Relaxed structures from a DFT study of Mn on Ga's site at the threading edge (a-type) dislocation in GaN (P63mc)

They can include metastable forms and reference structures, such as a clean host or a free molecule. Learned potentials proposed many of the starting structures, and made any amorphous part.

The defect in the perfect supercell (Ga335MnN336, charge +2, net moment 2 μB), relaxed in r2SCAN:
672
Lattice="17.5099 -19.2996 0 20.6935 19.2996 0 0 0 10.3674" pbc="T T T"
Ga 15.872 -14.693 0.024
Ga 19.148 -14.693 0.024
Ga 22.307 -14.692 0.003
Ga 14.321 -11.943 0.001
Ga 17.51 -11.941 0.006
Ga 20.699 -11.943 0
Ga 1.579 -0.964 0.024
Ga 36.625 -0.964 0.024
Ga 4.781 -0.922 0.006
Ga 33.422 -0.922 0.006
Ga 6.374 1.841 0
Ga 31.83 1.841 0
Ga 3.217 1.873 0.024
Ga 34.986 1.873 0.024
Ga 33.406 4.608 0.003
Ga 17.509 15.617 0
Ga 20.694 15.599 0.003
Ga 23.877 15.617 0.001
N 17.51 -17.461 1.813
N 11.144 -11.948 1.95
N 23.876 -11.948 1.949
N 9.551 -9.19 1.948
N 12.735 -9.192 1.948
N 15.918 -9.193 1.95
N 19.101 -9.193 1.95
N 22.284 -9.193 1.948
N 25.469 -9.191 1.946
N 7.958 -6.432 1.948
N 11.143 -6.434 1.947
N 14.326 -6.434 1.947
N 17.51 -6.435 1.947
N 20.693 -6.435 1.946
N 23.877 -6.434 1.946
N 27.061 -6.433 1.946
N 30.245 -6.432 1.946
N 9.55 -3.676 1.948
N 12.734 -3.676 1.946
N 15.918 -3.677 1.945
N 19.102 -3.677 1.945
N 22.285 -3.677 1.945
N 25.47 -3.676 1.945
N 28.654 -3.675 1.947
N 31.838 -3.674 1.95
N 7.957 -0.918 1.95
N 11.141 -0.919 1.947
N 14.325 -0.919 1.945
N 17.51 -0.919 1.944
N 20.694 -0.919 1.944
N 23.878 -0.919 1.945
N 27.062 -0.919 1.946
N 30.247 -0.918 1.95
N 9.548 1.838 1.948
N 12.733 1.838 1.945
N 15.917 1.838 1.944
N 19.102 1.838 1.944
N 22.286 1.838 1.944
N 25.471 1.838 1.945
N 28.655 1.839 1.948
N 7.958 4.595 1.949
N 11.142 4.595 1.946
N 14.326 4.596 1.945
N 17.51 4.596 1.944
N 20.694 4.596 1.944
N 23.878 4.596 1.945
N 27.062 4.596 1.946
N 30.246 4.596 1.95
N 9.55 7.352 1.947
N 12.734 7.353 1.945
N 15.918 7.353 1.945
N 19.102 7.353 1.945
N 22.286 7.353 1.945
N 25.47 7.353 1.946
N 28.653 7.353 1.947
N 11.143 10.11 1.946
N 14.327 10.111 1.946
N 17.511 10.111 1.946
N 20.694 10.111 1.946
N 23.877 10.111 1.947
N 27.061 10.111 1.947
N 15.92 12.869 1.948
N 19.102 12.868 1.949
N 22.285 12.868 1.95
N 25.468 12.869 1.948
N 15.913 -14.705 1.957
N 19.106 -14.706 1.957
N 22.283 -14.705 1.954
N 14.328 -11.951 1.952
N 17.51 -11.951 1.956
N 20.692 -11.951 1.951
N 6.366 -3.674 1.95
N 1.588 -0.922 1.957
N 4.772 -0.917 1.956
N 33.431 -0.917 1.956
N 36.615 -0.922 1.957
N 3.185 1.843 1.957
N 6.363 1.839 1.951
N 31.84 1.839 1.951
N 35.019 1.843 1.957
N 33.43 4.595 1.954
N 17.512 15.627 1.951
N 20.694 15.626 1.954
N 23.875 15.627 1.952
Ga 14.31 -15.614 2.608
Ga 17.51 -15.574 2.584
Ga 20.71 -15.614 2.608
Ga 12.728 -12.859 2.593
Ga 22.293 -12.858 2.593
Ga 15.914 -12.845 2.6
Ga 19.106 -12.845 2.6
Ga 11.14 -10.105 2.588
Ga 14.325 -10.101 2.59
Ga 17.51 -10.097 2.591
Ga 20.696 -10.101 2.589
Ga 23.88 -10.105 2.587
Ga 27.063 -10.108 2.585
Ga 9.552 -7.351 2.586
Ga 25.469 -7.35 2.585
Ga 28.652 -7.352 2.585
Ga 12.735 -7.349 2.586
Ga 15.918 -7.346 2.587
Ga 19.103 -7.346 2.587
Ga 22.286 -7.348 2.585
Ga 4.781 -4.601 2.59
Ga 7.963 -4.597 2.587
Ga 11.145 -4.595 2.586
Ga 14.328 -4.593 2.585
Ga 17.511 -4.592 2.584
Ga 20.694 -4.592 2.584
Ga 23.876 -4.594 2.584
Ga 27.058 -4.595 2.585
Ga 30.24 -4.598 2.587
Ga 3.199 -1.851 2.6
Ga 35.004 -1.852 2.6
Ga 6.377 -1.843 2.592
Ga 9.556 -1.839 2.587
Ga 12.737 -1.837 2.584
Ga 15.919 -1.836 2.583
Ga 19.102 -1.836 2.583
Ga 22.284 -1.837 2.583
Ga 25.466 -1.838 2.584
Ga 28.647 -1.84 2.586
Ga 31.826 -1.843 2.591
Ga 1.634 0.895 2.584
Ga 4.796 0.913 2.6
Ga 7.968 0.918 2.589
Ga 11.147 0.919 2.585
Ga 14.328 0.919 2.583
Ga 17.511 0.92 2.583
Ga 20.693 0.919 2.582
Ga 23.875 0.919 2.583
Ga 27.057 0.918 2.585
Ga 30.236 0.917 2.589
Ga 33.408 0.913 2.6
Ga 36.569 0.895 2.584
Ga 6.378 3.679 2.593
Ga 9.557 3.677 2.587
Ga 12.738 3.676 2.584
Ga 15.919 3.676 2.583
Ga 19.102 3.675 2.582
Ga 22.284 3.676 2.583
Ga 25.466 3.676 2.584
Ga 28.647 3.677 2.587
Ga 31.826 3.679 2.593
Ga 7.965 6.436 2.588
Ga 11.146 6.434 2.585
Ga 14.328 6.433 2.583
Ga 17.51 6.432 2.583
Ga 20.693 6.431 2.583
Ga 23.876 6.432 2.584
Ga 27.058 6.433 2.585
Ga 30.239 6.436 2.588
Ga 12.735 9.19 2.584
Ga 15.918 9.188 2.584
Ga 19.101 9.187 2.585
Ga 22.285 9.187 2.585
Ga 25.469 9.189 2.585
Ga 28.651 9.191 2.586
Ga 14.324 11.945 2.585
Ga 17.508 11.942 2.587
Ga 20.693 11.941 2.588
Ga 23.879 11.943 2.587
Ga 27.062 11.946 2.587
Ga 15.912 14.699 2.589
Ga 19.098 14.695 2.593
Ga 22.288 14.695 2.593
Ga 20.694 17.444 2.609
N 17.51 -15.631 4.524
N 12.736 -12.867 4.545
N 19.1 -12.871 4.55
N 22.284 -12.867 4.544
N 11.143 -10.109 4.541
N 14.328 -10.112 4.543
N 17.51 -10.112 4.543
N 20.692 -10.112 4.542
N 23.876 -10.11 4.54
N 27.06 -10.109 4.538
N 9.551 -7.352 4.539
N 12.735 -7.353 4.54
N 15.918 -7.354 4.54
N 19.101 -7.354 4.539
N 22.285 -7.354 4.538
N 25.469 -7.352 4.538
N 28.653 -7.351 4.538
N 4.774 -4.592 4.543
N 7.958 -4.594 4.54
N 11.142 -4.595 4.539
N 14.326 -4.596 4.538
N 17.51 -4.596 4.537
N 20.693 -4.596 4.537
N 23.877 -4.596 4.537
N 27.061 -4.595 4.538
N 30.246 -4.594 4.539
N 6.365 -1.837 4.544
N 9.549 -1.838 4.54
N 12.734 -1.838 4.538
N 15.918 -1.838 4.537
N 19.102 -1.838 4.536
N 22.286 -1.838 4.536
N 25.47 -1.838 4.537
N 28.654 -1.837 4.539
N 31.839 -1.836 4.543
N 35.023 -1.834 4.55
N 1.585 0.924 4.524
N 7.956 0.919 4.542
N 11.141 0.919 4.538
N 14.325 0.919 4.537
N 17.51 0.919 4.536
N 20.694 0.919 4.536
N 23.878 0.919 4.536
N 27.063 0.919 4.538
N 30.248 0.92 4.542
N 33.433 0.921 4.55
N 36.619 0.924 4.524
N 6.366 3.675 4.544
N 9.55 3.676 4.54
N 12.734 3.676 4.537
N 15.918 3.676 4.536
N 19.102 3.676 4.536
N 22.286 3.676 4.536
N 25.47 3.676 4.537
N 28.654 3.676 4.54
N 31.838 3.676 4.545
N 7.958 6.433 4.54
N 11.142 6.433 4.538
N 14.326 6.434 4.537
N 17.51 6.434 4.536
N 20.694 6.434 4.536
N 23.878 6.434 4.537
N 27.062 6.434 4.538
N 30.245 6.433 4.541
N 12.735 9.191 4.537
N 15.918 9.191 4.537
N 19.102 9.192 4.538
N 22.286 9.191 4.538
N 25.47 9.191 4.538
N 28.653 9.191 4.539
N 14.327 11.949 4.538
N 17.51 11.949 4.54
N 20.694 11.949 4.54
N 23.877 11.949 4.54
N 27.06 11.949 4.54
N 15.92 14.708 4.542
N 19.102 14.707 4.544
N 22.286 14.707 4.545
N 14.328 -15.624 4.555
N 20.692 -15.624 4.555
N 15.92 -12.871 4.55
N 3.18 -1.834 4.55
N 4.771 0.92 4.55
N 20.694 17.463 4.555
Ga 17.51 -17.461 5.158
Ga 15.912 -14.698 5.181
Ga 19.108 -14.698 5.181
Ga 22.299 -14.696 5.185
Ga 11.136 -11.942 5.181
Ga 14.32 -11.94 5.185
Ga 17.51 -11.937 5.185
Ga 20.7 -11.94 5.184
Ga 23.884 -11.942 5.18
Ga 9.548 -9.188 5.178
Ga 12.732 -9.186 5.179
Ga 15.917 -9.184 5.181
Ga 19.104 -9.184 5.18
Ga 22.288 -9.186 5.179
Ga 25.472 -9.187 5.177
Ga 7.96 -6.434 5.178
Ga 11.143 -6.432 5.178
Ga 14.326 -6.43 5.178
Ga 17.51 -6.429 5.178
Ga 20.695 -6.43 5.177
Ga 23.878 -6.431 5.176
Ga 27.061 -6.433 5.176
Ga 30.243 -6.435 5.177
Ga 6.371 -3.679 5.181
Ga 9.554 -3.677 5.178
Ga 12.736 -3.675 5.177
Ga 15.919 -3.674 5.176
Ga 19.102 -3.674 5.176
Ga 22.285 -3.674 5.175
Ga 25.468 -3.676 5.176
Ga 28.65 -3.677 5.178
Ga 31.832 -3.68 5.18
Ga 1.594 -0.927 5.181
Ga 4.784 -0.923 5.186
Ga 7.965 -0.92 5.181
Ga 11.146 -0.919 5.177
Ga 14.328 -0.918 5.176
Ga 17.511 -0.918 5.175
Ga 20.693 -0.918 5.175
Ga 23.876 -0.919 5.175
Ga 27.057 -0.919 5.177
Ga 30.238 -0.92 5.18
Ga 33.419 -0.924 5.185
Ga 36.609 -0.927 5.181
Ga 3.192 1.841 5.181
Ga 6.377 1.841 5.184
Ga 9.556 1.839 5.179
Ga 12.738 1.839 5.176
Ga 15.919 1.838 5.175
Ga 19.102 1.838 5.174
Ga 22.284 1.838 5.175
Ga 25.466 1.838 5.176
Ga 28.647 1.839 5.179
Ga 31.827 1.84 5.184
Ga 35.011 1.841 5.181
Ga 7.968 4.599 5.18
Ga 11.147 4.597 5.177
Ga 14.329 4.595 5.175
Ga 17.51 4.594 5.175
Ga 20.693 4.594 5.175
Ga 23.875 4.595 5.175
Ga 27.056 4.596 5.177
Ga 30.236 4.598 5.18
Ga 33.414 4.603 5.185
Ga 19.102 7.35 5.175
Ga 22.284 7.35 5.176
Ga 9.555 7.355 5.177
Ga 12.737 7.353 5.176
Ga 15.919 7.351 5.175
Ga 25.467 7.351 5.177
Ga 28.648 7.354 5.178
Ga 11.144 10.11 5.176
Ga 14.327 10.108 5.176
Ga 17.509 10.105 5.177
Ga 20.693 10.104 5.177
Ga 23.877 10.106 5.178
Ga 27.059 10.109 5.178
Ga 15.916 12.862 5.179
Ga 19.1 12.858 5.18
Ga 22.286 12.858 5.18
Ga 25.47 12.863 5.179
Ga 17.507 15.615 5.184
Ga 20.693 15.608 5.185
Ga 23.88 15.615 5.185
N 17.51 -17.461 7.115
N 15.926 -14.713 7.148
N 19.094 -14.713 7.148
N 22.283 -14.706 7.138
N 14.33 -11.953 7.139
N 17.51 -11.951 7.138
N 20.69 -11.953 7.138
N 11.144 -11.948 7.134
N 23.876 -11.949 7.133
N 9.551 -9.19 7.132
N 12.736 -9.193 7.133
N 15.919 -9.193 7.134
N 19.101 -9.193 7.134
N 22.283 -9.193 7.132
N 25.468 -9.191 7.13
N 7.958 -6.432 7.132
N 11.143 -6.434 7.131
N 14.326 -6.435 7.131
N 17.51 -6.435 7.131
N 20.693 -6.435 7.13
N 23.877 -6.434 7.13
N 27.061 -6.433 7.13
N 30.245 -6.432 7.13
N 6.365 -3.674 7.134
N 9.55 -3.676 7.132
N 12.734 -3.677 7.13
N 15.918 -3.677 7.129
N 19.102 -3.677 7.129
N 22.285 -3.677 7.129
N 25.47 -3.676 7.129
N 28.654 -3.675 7.131
N 31.838 -3.674 7.133
N 1.588 -0.907 7.148
N 4.773 -0.917 7.139
N 7.956 -0.918 7.134
N 11.141 -0.919 7.13
N 14.325 -0.919 7.129
N 17.51 -0.919 7.128
N 20.694 -0.919 7.128
N 23.878 -0.919 7.128
N 27.062 -0.919 7.13
N 30.247 -0.918 7.133
N 33.431 -0.917 7.138
N 36.616 -0.907 7.148
N 3.172 1.836 7.148
N 6.36 1.838 7.138
N 9.547 1.838 7.132
N 12.733 1.838 7.129
N 15.917 1.838 7.128
N 19.102 1.838 7.127
N 22.286 1.838 7.128
N 25.471 1.838 7.129
N 28.656 1.838 7.132
N 31.843 1.839 7.138
N 35.032 1.836 7.148
N 7.957 4.595 7.133
N 11.142 4.595 7.13
N 14.326 4.596 7.128
N 17.51 4.596 7.128
N 20.694 4.596 7.128
N 23.878 4.596 7.129
N 27.062 4.596 7.13
N 30.246 4.595 7.133
N 33.43 4.594 7.138
N 9.55 7.352 7.131
N 12.734 7.353 7.129
N 15.918 7.353 7.128
N 19.102 7.353 7.128
N 22.286 7.353 7.129
N 25.47 7.353 7.13
N 28.653 7.353 7.131
N 11.143 10.11 7.13
N 14.327 10.111 7.13
N 17.511 10.111 7.13
N 20.694 10.111 7.13
N 23.877 10.111 7.131
N 27.061 10.111 7.131
N 15.92 12.87 7.132
N 19.102 12.869 7.133
N 22.285 12.869 7.133
N 25.468 12.87 7.133
N 17.514 15.63 7.138
N 20.694 15.627 7.138
N 23.874 15.63 7.139
Ga 17.51 -15.632 7.734
Ga 1.584 0.924 7.734
Ga 36.619 0.924 7.734
Ga 14.315 -15.617 7.771
Ga 20.705 -15.616 7.771
Ga 12.729 -12.86 7.774
Ga 15.919 -12.857 7.772
Ga 19.101 -12.857 7.772
Ga 22.291 -12.859 7.773
Ga 11.141 -10.105 7.771
Ga 14.326 -10.104 7.772
Ga 17.51 -10.1 7.773
Ga 20.695 -10.103 7.771
Ga 23.88 -10.105 7.77
Ga 27.063 -10.108 7.769
Ga 9.552 -7.351 7.77
Ga 25.469 -7.35 7.768
Ga 28.652 -7.352 7.768
Ga 12.735 -7.35 7.77
Ga 15.918 -7.347 7.77
Ga 19.102 -7.347 7.77
Ga 22.286 -7.349 7.769
Ga 4.78 -4.598 7.772
Ga 7.963 -4.597 7.771
Ga 11.145 -4.595 7.769
Ga 14.328 -4.593 7.768
Ga 17.511 -4.592 7.768
Ga 20.694 -4.592 7.768
Ga 23.876 -4.594 7.768
Ga 27.059 -4.595 7.768
Ga 30.241 -4.597 7.77
Ga 3.192 -1.842 7.772
Ga 6.375 -1.842 7.773
Ga 9.556 -1.839 7.77
Ga 12.737 -1.837 7.768
Ga 15.919 -1.837 7.767
Ga 19.102 -1.836 7.767
Ga 22.285 -1.837 7.767
Ga 25.466 -1.838 7.768
Ga 28.648 -1.84 7.77
Ga 31.828 -1.842 7.773
Ga 35.011 -1.842 7.771
Ga 4.783 0.914 7.772
Ga 7.965 0.918 7.771
Ga 11.146 0.919 7.769
Ga 14.328 0.919 7.767
Ga 17.511 0.92 7.766
Ga 20.693 0.919 7.766
Ga 23.876 0.919 7.767
Ga 27.058 0.918 7.769
Ga 30.239 0.917 7.771
Ga 33.42 0.914 7.771
Ga 6.376 3.678 7.773
Ga 9.556 3.677 7.77
Ga 12.737 3.676 7.768
Ga 15.919 3.676 7.766
Ga 19.102 3.675 7.766
Ga 22.284 3.676 7.767
Ga 25.466 3.676 7.768
Ga 28.647 3.676 7.77
Ga 31.827 3.678 7.774
Ga 7.964 6.436 7.771
Ga 11.146 6.434 7.768
Ga 14.328 6.433 7.767
Ga 17.51 6.432 7.767
Ga 20.693 6.431 7.767
Ga 23.876 6.432 7.768
Ga 27.058 6.433 7.769
Ga 30.24 6.436 7.771
Ga 12.735 9.19 7.768
Ga 15.918 9.188 7.768
Ga 19.101 9.187 7.768
Ga 22.285 9.187 7.769
Ga 25.469 9.189 7.769
Ga 28.651 9.192 7.77
Ga 14.325 11.946 7.769
Ga 17.508 11.943 7.77
Ga 20.693 11.942 7.771
Ga 23.879 11.943 7.771
Ga 27.062 11.947 7.77
Ga 15.914 14.701 7.771
Ga 19.099 14.696 7.773
Ga 22.288 14.696 7.774
Ga 20.694 17.448 7.771
N 14.326 -15.623 9.727
N 20.694 -15.623 9.727
N 12.738 -12.867 9.728
N 15.931 -12.891 9.729
N 19.088 -12.891 9.729
N 22.282 -12.868 9.727
N 11.144 -10.11 9.724
N 14.332 -10.118 9.726
N 17.51 -10.119 9.727
N 20.688 -10.118 9.725
N 23.875 -10.11 9.723
N 27.06 -10.109 9.722
N 9.551 -7.351 9.723
N 12.736 -7.355 9.723
N 15.919 -7.356 9.723
N 19.101 -7.356 9.723
N 22.283 -7.356 9.722
N 25.468 -7.352 9.722
N 28.653 -7.351 9.722
N 4.771 -4.586 9.726
N 7.957 -4.593 9.724
N 11.142 -4.596 9.723
N 14.326 -4.597 9.722
N 17.51 -4.597 9.721
N 20.693 -4.597 9.721
N 23.877 -4.596 9.721
N 27.062 -4.594 9.721
N 30.247 -4.592 9.723
N 3.169 -1.814 9.729
N 6.359 -1.833 9.727
N 9.547 -1.837 9.723
N 12.733 -1.838 9.721
N 15.917 -1.839 9.72
N 19.102 -1.839 9.72
N 22.286 -1.839 9.72
N 25.471 -1.838 9.721
N 28.656 -1.837 9.723
N 31.844 -1.833 9.727
N 35.034 -1.814 9.729
N 4.748 0.92 9.729
N 7.949 0.919 9.725
N 11.138 0.919 9.722
N 14.324 0.919 9.72
N 17.509 0.919 9.719
N 20.694 0.919 9.719
N 23.879 0.919 9.72
N 27.065 0.919 9.722
N 30.255 0.919 9.725
N 33.456 0.92 9.729
N 6.364 3.674 9.727
N 9.549 3.675 9.723
N 12.733 3.676 9.721
N 15.918 3.676 9.72
N 19.102 3.677 9.719
N 22.286 3.676 9.72
N 25.47 3.676 9.721
N 28.655 3.675 9.723
N 31.839 3.675 9.727
N 7.957 6.432 9.724
N 11.142 6.433 9.722
N 14.326 6.434 9.72
N 17.51 6.434 9.72
N 20.694 6.434 9.72
N 23.878 6.434 9.721
N 27.062 6.434 9.722
N 30.247 6.433 9.725
N 12.735 9.192 9.721
N 15.918 9.192 9.721
N 19.102 9.192 9.721
N 22.286 9.192 9.722
N 25.47 9.192 9.722
N 28.653 9.192 9.723
N 14.328 11.952 9.722
N 17.51 11.95 9.723
N 20.694 11.951 9.724
N 23.878 11.95 9.724
N 27.059 11.951 9.723
N 15.923 14.714 9.725
N 19.102 14.709 9.727
N 22.286 14.709 9.727
N 20.694 17.462 9.727
N 17.51 -15.745 9.773
N 1.486 0.981 9.773
N 36.718 0.981 9.773
Mn 17.51 -17.461 10.359
Ga 11.136 -11.941 10.365
Ga 23.884 -11.941 10.364
Ga 9.549 -9.188 10.362
Ga 12.734 -9.188 10.363
Ga 15.918 -9.185 10.365
Ga 19.102 -9.185 10.365
Ga 22.287 -9.188 10.362
Ga 25.471 -9.187 10.361
Ga 7.96 -6.433 10.362
Ga 11.144 -6.433 10.361
Ga 14.327 -6.431 10.361
Ga 17.51 -6.43 10.361
Ga 20.694 -6.43 10.361
Ga 23.877 -6.432 10.36
Ga 27.061 -6.433 10.36
Ga 30.243 -6.434 10.361
Ga 6.371 -3.678 10.365
Ga 9.554 -3.677 10.362
Ga 12.736 -3.675 10.36
Ga 15.919 -3.674 10.36
Ga 19.102 -3.674 10.359
Ga 22.285 -3.675 10.359
Ga 25.468 -3.676 10.36
Ga 28.65 -3.677 10.361
Ga 31.832 -3.678 10.364
Ga 7.963 -0.921 10.365
Ga 11.145 -0.919 10.361
Ga 14.328 -0.918 10.359
Ga 17.511 -0.918 10.358
Ga 20.693 -0.918 10.358
Ga 23.876 -0.919 10.359
Ga 27.058 -0.919 10.361
Ga 30.24 -0.921 10.364
Ga 9.554 1.839 10.362
Ga 12.736 1.838 10.36
Ga 15.919 1.838 10.358
Ga 19.102 1.838 10.358
Ga 22.285 1.838 10.358
Ga 25.467 1.838 10.359
Ga 28.65 1.838 10.362
Ga 7.968 4.598 10.364
Ga 11.147 4.596 10.36
Ga 14.328 4.595 10.359
Ga 17.51 4.594 10.358
Ga 20.693 4.594 10.358
Ga 23.875 4.595 10.359
Ga 27.057 4.596 10.361
Ga 30.235 4.598 10.364
Ga 9.555 7.355 10.361
Ga 12.737 7.353 10.359
Ga 15.919 7.351 10.359
Ga 19.102 7.35 10.359
Ga 22.285 7.35 10.359
Ga 25.467 7.351 10.36
Ga 28.648 7.354 10.362
Ga 11.144 10.11 10.36
Ga 14.327 10.109 10.36
Ga 17.509 10.106 10.36
Ga 20.693 10.105 10.361
Ga 23.877 10.106 10.361
Ga 27.059 10.11 10.361
Ga 15.918 12.864 10.362
Ga 19.1 12.857 10.364
Ga 22.287 12.858 10.364
Ga 25.469 12.865 10.363
